Relaxed structures from a DFT study of these cases:
- bis(cyclopentadienyl)ruthenium adsorbed on a full inhibitor layer of acetic acid (bound by AcOH → C2H3O2* + ½ H2; 5.6 per nm²) on bare TiN(100)
- the reaction RuCp2 → C10H9Ru* + H* (by C-H scission, with the H going to the surface's N; RuCp2 = bis(cyclopentadienyl)ruthenium) at a full inhibitor layer of acetic acid (bound by AcOH → C2H3O2* + ½ H2; 5.6 per nm²) on bare TiN(100)
- the reaction [C2H3O2]* + RuCp2 → C5H5* + [C2H3O2]Ru(C5H5)* (RuCp2 = bis(cyclopentadienyl)ruthenium) at a full inhibitor layer of acetic acid (bound by AcOH → C2H3O2* + ½ H2; 5.6 per nm²) on bare TiN(100)
- the reaction RuCp2 → C10H9Ru* + H* (by C-H scission, on the surface's metal atoms; RuCp2 = bis(cyclopentadienyl)ruthenium) at a full inhibitor layer of acetic acid (bound by AcOH → C2H3O2* + ½ H2; 5.6 per nm²) on bare TiN(100)
- bis(cyclopentadienyl)ruthenium adsorbed on a full inhibitor layer of acetic acid (bound by AcOH → C2H3O2* + ½ H2; 5.6 per nm²), less one molecule per cell, on bare TiN(100)
- the reaction RuCp2 → C10H9Ru* + H* (by C-H scission, on the surface's metal atoms; RuCp2 = bis(cyclopentadienyl)ruthenium) at a full inhibitor layer of acetic acid (bound by AcOH → C2H3O2* + ½ H2; 5.6 per nm²), less one molecule per cell, on bare TiN(100)
- the reaction RuCp2 → C10H9Ru* + H* (by C-H scission, with the H going to the surface's N; RuCp2 = bis(cyclopentadienyl)ruthenium) at a full inhibitor layer of acetic acid (bound by AcOH → C2H3O2* + ½ H2; 5.6 per nm²), less one molecule per cell, on bare TiN(100)

They can include metastable forms and reference structures, such as a clean host or a free molecule. Learned potentials proposed many of the starting structures, and made any amorphous part.

A slab (C30H40N80O20RuTi80), relaxed in r2SCAN+rVV10 with the first 80 atoms held:
251
Lattice="13.3585 0 0 0 13.3585 0 0 0 30" pbc="T T F"
N 0 0 6
N 6.679 0 6
Ti 4.676 0.668 6
Ti 11.355 0.668 6
N 2.672 1.336 6
N 9.351 1.336 6
Ti 0.668 2.004 6
Ti 7.347 2.004 6
N 5.343 2.672 6
N 12.023 2.672 6
Ti 3.34 3.34 6
Ti 10.019 3.34 6
N 1.336 4.008 6
N 8.015 4.008 6
Ti 6.011 4.676 6
Ti 12.691 4.676 6
N 4.008 5.343 6
N 10.687 5.343 6
Ti 2.004 6.011 6
Ti 8.683 6.011 6
N 0 6.679 6
N 6.679 6.679 6
Ti 4.676 7.347 6
Ti 11.355 7.347 6
N 2.672 8.015 6
N 9.351 8.015 6
Ti 0.668 8.683 6
Ti 7.347 8.683 6
N 5.343 9.351 6
N 12.023 9.351 6
Ti 3.34 10.019 6
Ti 10.019 10.019 6
N 1.336 10.687 6
N 8.015 10.687 6
Ti 6.011 11.355 6
Ti 12.691 11.355 6
N 4.008 12.023 6
N 10.687 12.023 6
Ti 2.004 12.691 6
Ti 8.683 12.691 6
Ti 0 0 8.112
Ti 6.679 0 8.112
N 4.676 0.668 8.112
N 11.355 0.668 8.112
Ti 2.672 1.336 8.112
Ti 9.351 1.336 8.112
N 0.668 2.004 8.112
N 7.347 2.004 8.112
Ti 5.343 2.672 8.112
Ti 12.023 2.672 8.112
N 3.34 3.34 8.112
N 10.019 3.34 8.112
Ti 1.336 4.008 8.112
Ti 8.015 4.008 8.112
N 6.011 4.676 8.112
N 12.691 4.676 8.112
Ti 4.008 5.343 8.112
Ti 10.687 5.343 8.112
N 2.004 6.011 8.112
N 8.683 6.011 8.112
Ti 0 6.679 8.112
Ti 6.679 6.679 8.112
N 4.676 7.347 8.112
N 11.355 7.347 8.112
Ti 2.672 8.015 8.112
Ti 9.351 8.015 8.112
N 0.668 8.683 8.112
N 7.347 8.683 8.112
Ti 5.343 9.351 8.112
Ti 12.023 9.351 8.112
N 3.34 10.019 8.112
N 10.019 10.019 8.112
Ti 1.336 10.687 8.112
Ti 8.015 10.687 8.112
N 6.011 11.355 8.112
N 12.691 11.355 8.112
Ti 4.008 12.023 8.112
Ti 10.687 12.023 8.112
N 2.004 12.691 8.112
N 8.683 12.691 8.112
Ti 4.677 0.669 10.219
Ti 11.356 0.665 10.228
Ti 0.661 2.004 10.226
Ti 7.356 1.993 10.217
N 5.347 2.67 10.244
Ti 3.337 3.348 10.22
Ti 10.021 3.337 10.228
N 8.013 4.001 10.249
Ti 6.012 4.676 10.199
N 4.01 5.35 10.248
Ti 2.003 6.015 10.226
Ti 8.687 6.003 10.22
N 6.676 6.681 10.245
Ti 11.36 7.345 10.225
Ti 4.668 7.357 10.216
Ti 0.666 8.686 10.224
Ti 7.346 8.681 10.219
Ti 3.343 10.024 10.228
Ti 10.013 10.012 10.216
Ti 6.011 11.355 10.218
Ti 12.69 11.355 10.21
Ti 2.01 12.697 10.217
Ti 8.68 12.685 10.229
N 2.673 1.341 10.255
N 9.353 1.329 10.26
N 12.021 2.674 10.267
N 1.331 4.009 10.261
Ti 12.69 4.675 10.259
N 10.691 5.342 10.267
N 0.002 6.677 10.267
N 2.67 8.023 10.259
N 9.35 8.01 10.256
N 5.344 9.353 10.254
N 12.02 9.354 10.251
N 1.34 10.692 10.252
N 8.014 10.685 10.253
N 4.009 12.024 10.253
N 10.682 12.018 10.255
N 0.003 13.355 10.253
N 6.68 13.356 10.254
N 6.01 4.675 12.228
N 6.011 11.355 12.244
N 12.691 11.355 12.24
N 11.365 0.625 12.316
N 4.669 0.698 12.278
N 0.645 1.98 12.289
N 7.361 1.97 12.288
Ti 5.337 2.682 12.344
N 3.378 3.358 12.304
N 9.992 3.36 12.288
N 2.032 5.991 12.279
N 8.644 5.993 12.305
Ti 6.685 6.668 12.349
N 4.661 7.381 12.286
N 11.38 7.371 12.285
N 0.657 8.725 12.313
N 7.353 8.653 12.279
N 9.986 9.995 12.285
N 2.036 12.714 12.287
Ti 2.677 1.337 12.369
Ti 9.337 1.319 12.381
Ti 11.99 2.566 12.371
Ti 1.437 3.98 12.356
Ti 7.99 3.982 12.359
Ti 4.032 5.368 12.359
Ti 10.582 5.369 12.375
Ti 0.032 6.789 12.371
Ti 2.685 8.035 12.383
Ti 9.344 8.015 12.379
Ti 5.343 9.354 12.368
Ti 12.003 9.377 12.37
N 3.348 10.032 12.357
Ti 1.338 10.687 12.362
Ti 8.012 10.673 12.365
Ti 4.011 12.036 12.365
Ti 10.685 12.021 12.369
N 8.674 12.677 12.357
Ti 0.021 13.332 12.37
Ti 6.68 13.355 12.368
N 12.69 4.672 12.537
H 12.698 4.69 13.568
O 9.681 1.452 14.386
O 2.59 1.693 14.386
O 11.687 2.459 14.391
O 5.667 2.809 14.375
O 1.576 3.698 14.38
O 7.679 3.808 14.364
O 4.334 5.544 14.371
O 10.464 5.675 14.377
O 6.342 6.55 14.371
O 0.364 6.841 14.374
O 9.444 7.674 14.375
O 2.358 7.865 14.375
O 5.692 9.491 14.378
O 11.815 9.659 14.364
O 7.716 10.465 14.373
O 1.221 11.035 14.372
O 10.799 11.658 14.384
O 4.297 12.263 14.376
O 0.207 13.038 14.381
O 6.322 13.235 14.38
C 6.706 3.247 14.947
C 5.297 6.132 14.948
C 10.722 1.871 14.971
C 2.203 2.759 14.953
C 9.867 6.632 14.97
C 1.369 7.34 14.969
C 6.728 9.931 14.955
C 11.215 10.608 14.953
C 0.794 12.072 14.955
C 5.269 12.832 14.953
C 10.847 1.636 16.443
C 2.577 2.946 16.39
C 6.826 3.076 16.431
H 3.638 3.212 16.393
C 5.169 6.383 16.42
C 9.67 6.52 16.435
C 6.806 9.79 16.446
C 10.953 10.442 16.418
C 1.034 12.184 16.43
C 5.143 13.071 16.428
H 4.573 0.638 16.549
H 11.988 4.605 16.542
C 1.393 7.283 16.459
H 4.683 7.357 16.53
H 10.029 9.863 16.504
H 11.752 1.049 16.61
H 7.512 2.242 16.605
H 1.984 12.712 16.553
H 9.394 5.496 16.692
H 7.307 8.841 16.656
H 9.981 1.1 16.823
H 2.002 3.745 16.849
H 1.688 6.271 16.754
H 8.92 7.228 16.781
H 2.459 2.016 16.946
H 5.868 2.844 16.891
H 7.263 3.968 16.877
H 4.534 5.635 16.892
H 6.147 6.43 16.894
H 0.394 7.433 16.87
H 2.111 7.996 16.858
H 5.811 9.756 16.885
H 11.745 9.866 16.892
H 7.402 10.592 16.877
H 1.125 11.2 16.884
H 10.806 11.406 16.901
H 4.584 12.265 16.901
H 0.253 12.772 16.909
H 6.119 13.199 16.89
H 10.976 2.582 16.975
H 10.623 6.709 16.973
C 12.413 4.813 17.516
H 0.078 2.867 18.031
H 8.969 3.376 18.209
C 12.28 6.049 18.239
C 13.196 3.89 18.289
C 9.411 3.616 19.162
Ru 11.417 4.449 19.4
C 0.229 4.556 19.494
H 8.803 5.749 19.491
C 13.031 5.88 19.453
H 10.428 1.703 19.732
C 9.314 4.867 19.846
C 10.186 2.728 19.97
H 13.137 6.616 20.237
H 0.814 4.12 20.292
C 10.039 4.755 21.071
C 10.573 3.432 21.15
H 10.157 5.531 21.811
H 11.163 3.035 21.962

A slab (C20H30N80O20Ti80), relaxed in r2SCAN+rVV10 with the first 80 atoms held:
230
Lattice="13.3585 0 0 0 13.3585 0 0 0 25" pbc="T T F"
N 0 0 6
N 6.679 0 6
Ti 4.676 0.668 6
Ti 11.355 0.668 6
N 2.672 1.336 6
N 9.351 1.336 6
Ti 0.668 2.004 6
Ti 7.347 2.004 6
N 5.343 2.672 6
N 12.023 2.672 6
Ti 3.34 3.34 6
Ti 10.019 3.34 6
N 1.336 4.008 6
N 8.015 4.008 6
Ti 6.011 4.676 6
Ti 12.691 4.676 6
N 4.008 5.343 6
N 10.687 5.343 6
Ti 2.004 6.011 6
Ti 8.683 6.011 6
N 0 6.679 6
N 6.679 6.679 6
Ti 4.676 7.347 6
Ti 11.355 7.347 6
N 2.672 8.015 6
N 9.351 8.015 6
Ti 0.668 8.683 6
Ti 7.347 8.683 6
N 5.343 9.351 6
N 12.023 9.351 6
Ti 3.34 10.019 6
Ti 10.019 10.019 6
N 1.336 10.687 6
N 8.015 10.687 6
Ti 6.011 11.355 6
Ti 12.691 11.355 6
N 4.008 12.023 6
N 10.687 12.023 6
Ti 2.004 12.691 6
Ti 8.683 12.691 6
Ti 0 0 8.112
Ti 6.679 0 8.112
N 4.676 0.668 8.112
N 11.355 0.668 8.112
Ti 2.672 1.336 8.112
Ti 9.351 1.336 8.112
N 0.668 2.004 8.112
N 7.347 2.004 8.112
Ti 5.343 2.672 8.112
Ti 12.023 2.672 8.112
N 3.34 3.34 8.112
N 10.019 3.34 8.112
Ti 1.336 4.008 8.112
Ti 8.015 4.008 8.112
N 6.011 4.676 8.112
N 12.691 4.676 8.112
Ti 4.008 5.343 8.112
Ti 10.687 5.343 8.112
N 2.004 6.011 8.112
N 8.683 6.011 8.112
Ti 0 6.679 8.112
Ti 6.679 6.679 8.112
N 4.676 7.347 8.112
N 11.355 7.347 8.112
Ti 2.672 8.015 8.112
Ti 9.351 8.015 8.112
N 0.668 8.683 8.112
N 7.347 8.683 8.112
Ti 5.343 9.351 8.112
Ti 12.023 9.351 8.112
N 3.34 10.019 8.112
N 10.019 10.019 8.112
Ti 1.336 10.687 8.112
Ti 8.015 10.687 8.112
N 6.011 11.355 8.112
N 12.691 11.355 8.112
Ti 4.008 12.023 8.112
Ti 10.687 12.023 8.112
N 2.004 12.691 8.112
N 8.683 12.691 8.112
Ti 4.677 0.673 10.225
Ti 11.355 0.664 10.228
Ti 0.66 2.008 10.227
Ti 7.357 1.994 10.223
N 5.348 2.672 10.25
Ti 3.339 3.346 10.222
Ti 10.024 3.339 10.229
Ti 6.012 4.676 10.209
Ti 12.691 4.675 10.244
Ti 1.999 6.011 10.229
Ti 8.684 6.005 10.222
N 6.675 6.679 10.249
Ti 11.362 7.343 10.226
Ti 4.665 7.357 10.222
Ti 0.668 8.687 10.228
Ti 7.345 8.678 10.224
Ti 3.34 10.024 10.234
Ti 10.012 10.011 10.222
Ti 6.011 11.355 10.219
Ti 12.691 11.355 10.218
Ti 2.01 12.699 10.221
Ti 8.682 12.685 10.235
N 0.002 0.001 10.255
N 2.671 1.344 10.254
N 9.356 1.331 10.26
N 12.021 2.672 10.263
N 1.334 4.009 10.261
N 8.017 4.002 10.251
N 4.006 5.349 10.251
N 10.689 5.342 10.262
N 0.002 6.679 10.263
N 2.667 8.02 10.259
N 9.352 8.007 10.254
N 5.342 9.353 10.256
N 12.021 9.351 10.254
N 1.339 10.692 10.255
N 8.014 10.683 10.255
N 4.009 12.026 10.255
N 10.683 12.018 10.256
N 6.681 13.357 10.256
N 6.011 4.676 12.238
N 6.011 11.355 12.248
N 12.69 11.355 12.248
N 11.367 0.631 12.297
N 4.668 0.704 12.286
N 0.646 1.992 12.296
N 7.363 1.974 12.289
N 3.372 3.359 12.295
N 10.006 3.36 12.296
N 2.017 5.991 12.295
N 8.651 5.993 12.294
N 4.66 7.377 12.288
N 11.377 7.359 12.296
N 7.355 8.647 12.288
N 0.656 8.719 12.298
N 9.99 9.996 12.285
N 2.032 12.715 12.284
Ti 9.359 1.319 12.375
Ti 2.679 1.36 12.363
Ti 5.355 2.681 12.354
Ti 12.015 2.67 12.382
Ti 1.337 4.003 12.377
Ti 8.012 4.002 12.356
N 12.691 4.675 12.373
Ti 4.011 5.35 12.355
Ti 10.686 5.348 12.378
Ti 0.008 6.683 12.381
Ti 6.669 6.671 12.354
Ti 2.663 8.034 12.375
Ti 9.343 7.991 12.363
Ti 5.34 9.356 12.367
Ti 12.021 9.359 12.362
N 3.342 10.03 12.365
Ti 1.341 10.702 12.365
Ti 8.011 10.671 12.364
Ti 4.011 12.037 12.364
Ti 10.681 12.006 12.367
N 8.68 12.679 12.365
Ti 0.002 13.35 12.362
Ti 6.683 13.352 12.368
O 9.692 1.469 14.397
O 2.552 1.681 14.395
O 11.705 2.472 14.386
O 5.692 2.812 14.386
O 1.534 3.689 14.391
O 7.706 3.814 14.372
O 4.318 5.538 14.377
O 10.496 5.668 14.387
O 6.33 6.543 14.38
O 0.329 6.864 14.392
O 9.475 7.673 14.396
O 2.344 7.864 14.392
O 5.69 9.488 14.387
O 11.82 9.651 14.379
O 7.719 10.457 14.381
O 1.216 11.046 14.38
O 10.807 11.657 14.384
O 4.295 12.262 14.381
O 0.201 13.052 14.385
O 6.324 13.232 14.389
C 10.717 1.937 14.968
C 2.071 2.702 14.969
C 6.739 3.24 14.951
C 5.285 6.116 14.95
C 9.981 6.665 14.969
C 1.342 7.354 14.969
C 6.734 9.914 14.958
C 11.232 10.613 14.954
C 0.788 12.087 14.954
C 5.269 12.829 14.956
C 6.874 3.02 16.43
C 5.163 6.349 16.429
C 6.828 9.737 16.446
C 10.987 10.481 16.429
C 1.034 12.2 16.431
C 5.138 13.068 16.433
C 10.796 1.849 16.465
C 2.185 2.768 16.465
C 10.002 6.645 16.471
C 1.37 7.288 16.469
H 10.057 9.916 16.541
H 2.011 12.677 16.547
H 4.574 0.639 16.553
H 7.444 2.095 16.559
H 4.668 7.316 16.555
H 7.313 8.773 16.623
H 11.681 1.266 16.726
H 3.165 3.194 16.699
H 1.75 6.301 16.748
H 9.725 5.653 16.827
H 11.028 6.838 16.793
H 9.906 1.383 16.879
H 2.132 1.771 16.9
H 5.901 2.897 16.901
H 10.933 2.851 16.875
H 1.415 3.415 16.879
H 7.436 3.832 16.889
H 4.542 5.584 16.892
H 6.144 6.398 16.898
H 0.363 7.388 16.87
H 9.345 7.405 16.886
H 2.033 8.048 16.875
H 5.837 9.71 16.896
H 11.788 9.917 16.904
H 7.441 10.52 16.888
H 1.08 11.214 16.89
H 10.857 11.458 16.89
H 4.574 12.263 16.901
H 0.282 12.826 16.906
H 6.114 13.188 16.898

A slab (C30H40N80O20RuTi80, net moment 0.7 μB), relaxed in r2SCAN+rVV10 with the first 80 atoms held:
251
Lattice="13.3585 0 0 0 13.3585 0 0 0 30" pbc="T T F"
N 0 0 6
N 6.679 0 6
Ti 4.676 0.668 6
Ti 11.355 0.668 6
N 2.672 1.336 6
N 9.351 1.336 6
Ti 0.668 2.004 6
Ti 7.347 2.004 6
N 5.343 2.672 6
N 12.023 2.672 6
Ti 3.34 3.34 6
Ti 10.019 3.34 6
N 1.336 4.008 6
N 8.015 4.008 6
Ti 6.011 4.676 6
Ti 12.691 4.676 6
N 4.008 5.343 6
N 10.687 5.343 6
Ti 2.004 6.011 6
Ti 8.683 6.011 6
N 0 6.679 6
N 6.679 6.679 6
Ti 4.676 7.347 6
Ti 11.355 7.347 6
N 2.672 8.015 6
N 9.351 8.015 6
Ti 0.668 8.683 6
Ti 7.347 8.683 6
N 5.343 9.351 6
N 12.023 9.351 6
Ti 3.34 10.019 6
Ti 10.019 10.019 6
N 1.336 10.687 6
N 8.015 10.687 6
Ti 6.011 11.355 6
Ti 12.691 11.355 6
N 4.008 12.023 6
N 10.687 12.023 6
Ti 2.004 12.691 6
Ti 8.683 12.691 6
Ti 0 0 8.112
Ti 6.679 0 8.112
N 4.676 0.668 8.112
N 11.355 0.668 8.112
Ti 2.672 1.336 8.112
Ti 9.351 1.336 8.112
N 0.668 2.004 8.112
N 7.347 2.004 8.112
Ti 5.343 2.672 8.112
Ti 12.023 2.672 8.112
N 3.34 3.34 8.112
N 10.019 3.34 8.112
Ti 1.336 4.008 8.112
Ti 8.015 4.008 8.112
N 6.011 4.676 8.112
N 12.691 4.676 8.112
Ti 4.008 5.343 8.112
Ti 10.687 5.343 8.112
N 2.004 6.011 8.112
N 8.683 6.011 8.112
Ti 0 6.679 8.112
Ti 6.679 6.679 8.112
N 4.676 7.347 8.112
N 11.355 7.347 8.112
Ti 2.672 8.015 8.112
Ti 9.351 8.015 8.112
N 0.668 8.683 8.112
N 7.347 8.683 8.112
Ti 5.343 9.351 8.112
Ti 12.023 9.351 8.112
N 3.34 10.019 8.112
N 10.019 10.019 8.112
Ti 1.336 10.687 8.112
Ti 8.015 10.687 8.112
N 6.011 11.355 8.112
N 12.691 11.355 8.112
Ti 4.008 12.023 8.112
Ti 10.687 12.023 8.112
N 2.004 12.691 8.112
N 8.683 12.691 8.112
Ti 4.677 0.669 10.219
Ti 11.356 0.666 10.228
Ti 0.661 2.005 10.226
Ti 7.356 1.994 10.217
N 5.347 2.67 10.244
Ti 3.336 3.348 10.221
Ti 10.021 3.338 10.228
N 8.013 4.001 10.248
Ti 6.012 4.676 10.199
N 4.01 5.35 10.248
Ti 2.003 6.014 10.227
Ti 8.687 6.003 10.221
N 6.676 6.681 10.245
Ti 11.36 7.346 10.226
Ti 4.668 7.357 10.217
Ti 0.666 8.686 10.225
Ti 7.346 8.681 10.219
Ti 3.343 10.025 10.229
Ti 10.013 10.013 10.217
Ti 6.011 11.355 10.218
Ti 12.69 11.355 10.21
Ti 2.01 12.697 10.218
Ti 8.68 12.685 10.23
N 2.673 1.341 10.254
N 9.353 1.329 10.259
N 12.021 2.674 10.267
N 1.331 4.009 10.261
Ti 12.69 4.675 10.263
N 10.691 5.342 10.265
N 0.002 6.677 10.266
N 2.67 8.023 10.258
N 9.349 8.01 10.254
N 5.344 9.353 10.254
N 12.02 9.354 10.251
N 1.34 10.692 10.252
N 8.014 10.685 10.253
N 4.009 12.025 10.253
N 10.682 12.018 10.253
N 0.003 13.356 10.253
N 6.679 13.356 10.254
N 6.011 4.675 12.229
N 6.011 11.355 12.245
N 12.69 11.355 12.241
N 11.365 0.625 12.316
N 4.67 0.698 12.279
N 0.645 1.98 12.291
N 7.361 1.97 12.289
Ti 5.338 2.683 12.343
N 3.378 3.358 12.306
N 9.993 3.36 12.289
N 2.031 5.991 12.281
N 8.644 5.993 12.308
Ti 6.685 6.667 12.348
N 4.661 7.38 12.288
N 11.379 7.371 12.288
N 0.657 8.725 12.315
N 7.353 8.653 12.28
N 9.986 9.996 12.286
N 2.036 12.714 12.288
Ti 2.677 1.337 12.366
Ti 9.337 1.319 12.376
Ti 11.99 2.566 12.368
Ti 1.437 3.98 12.355
Ti 7.991 3.982 12.356
Ti 4.032 5.368 12.357
Ti 10.582 5.37 12.366
Ti 0.033 6.789 12.366
Ti 2.685 8.035 12.378
Ti 9.343 8.015 12.369
Ti 5.343 9.354 12.366
Ti 12.003 9.377 12.367
N 3.348 10.032 12.358
Ti 1.338 10.687 12.361
Ti 8.012 10.673 12.363
Ti 4.011 12.036 12.363
Ti 10.685 12.022 12.365
N 8.674 12.677 12.357
Ti 0.021 13.332 12.368
Ti 6.68 13.355 12.367
N 12.69 4.673 12.536
H 12.698 4.689 13.567
O 9.68 1.446 14.388
O 2.592 1.694 14.39
O 11.686 2.458 14.397
O 5.672 2.809 14.381
O 1.576 3.699 14.386
O 7.685 3.809 14.366
O 4.333 5.544 14.374
O 10.469 5.676 14.387
O 6.343 6.549 14.375
O 0.359 6.847 14.382
O 9.441 7.673 14.381
O 2.359 7.867 14.379
O 5.69 9.491 14.381
O 11.813 9.66 14.37
O 7.716 10.464 14.376
O 1.222 11.036 14.376
O 10.8 11.664 14.385
O 4.297 12.263 14.378
O 0.209 13.04 14.384
O 6.323 13.235 14.382
C 6.714 3.244 14.948
C 5.296 6.131 14.949
C 10.723 1.862 14.969
C 2.208 2.761 14.954
C 9.875 6.637 14.968
C 1.365 7.351 14.97
C 6.727 9.931 14.956
C 11.217 10.615 14.954
C 0.801 12.076 14.954
C 5.27 12.831 14.953
C 10.851 1.613 16.441
C 2.596 2.952 16.388
C 6.843 3.063 16.432
H 3.658 3.212 16.381
C 5.164 6.385 16.421
C 9.69 6.538 16.445
C 6.803 9.789 16.448
C 10.954 10.457 16.421
C 1.057 12.198 16.427
C 5.145 13.069 16.43
C 1.384 7.314 16.463
H 4.672 7.356 16.528
H 10.025 9.887 16.511
H 2.005 12.734 16.535
H 4.577 0.637 16.552
H 11.771 1.048 16.605
H 7.546 2.24 16.594
H 11.985 4.638 16.59
H 9.465 5.508 16.723
H 7.293 8.834 16.656
H 9.998 1.05 16.813
H 2.03 3.758 16.848
H 1.667 6.305 16.775
H 8.908 7.215 16.781
H 2.478 2.025 16.95
H 5.892 2.811 16.894
H 7.266 3.961 16.881
H 4.534 5.632 16.893
H 6.142 6.439 16.897
H 0.386 7.49 16.865
H 2.106 8.027 16.855
H 5.808 9.766 16.886
H 11.745 9.881 16.897
H 7.408 10.585 16.878
H 1.161 11.217 16.885
H 10.816 11.425 16.899
H 4.586 12.262 16.901
H 0.277 12.782 16.912
H 6.122 13.194 16.89
H 10.951 2.557 16.981
H 10.628 6.794 16.957
C 12.425 4.787 17.568
H 0.046 2.804 17.99
H 8.984 3.342 18.258
C 13.193 3.819 18.296
C 12.349 5.977 18.36
C 9.422 3.591 19.211
C 0.264 4.423 19.521
Ru 11.437 4.407 19.456
H 8.837 5.733 19.503
C 13.113 5.764 19.551
H 10.413 1.675 19.816
C 9.334 4.852 19.876
C 10.18 2.705 20.038
H 0.851 3.938 20.288
H 13.258 6.473 20.353
C 10.049 4.75 21.108
C 10.568 3.422 21.211
H 10.171 5.536 21.837
H 11.146 3.031 22.033
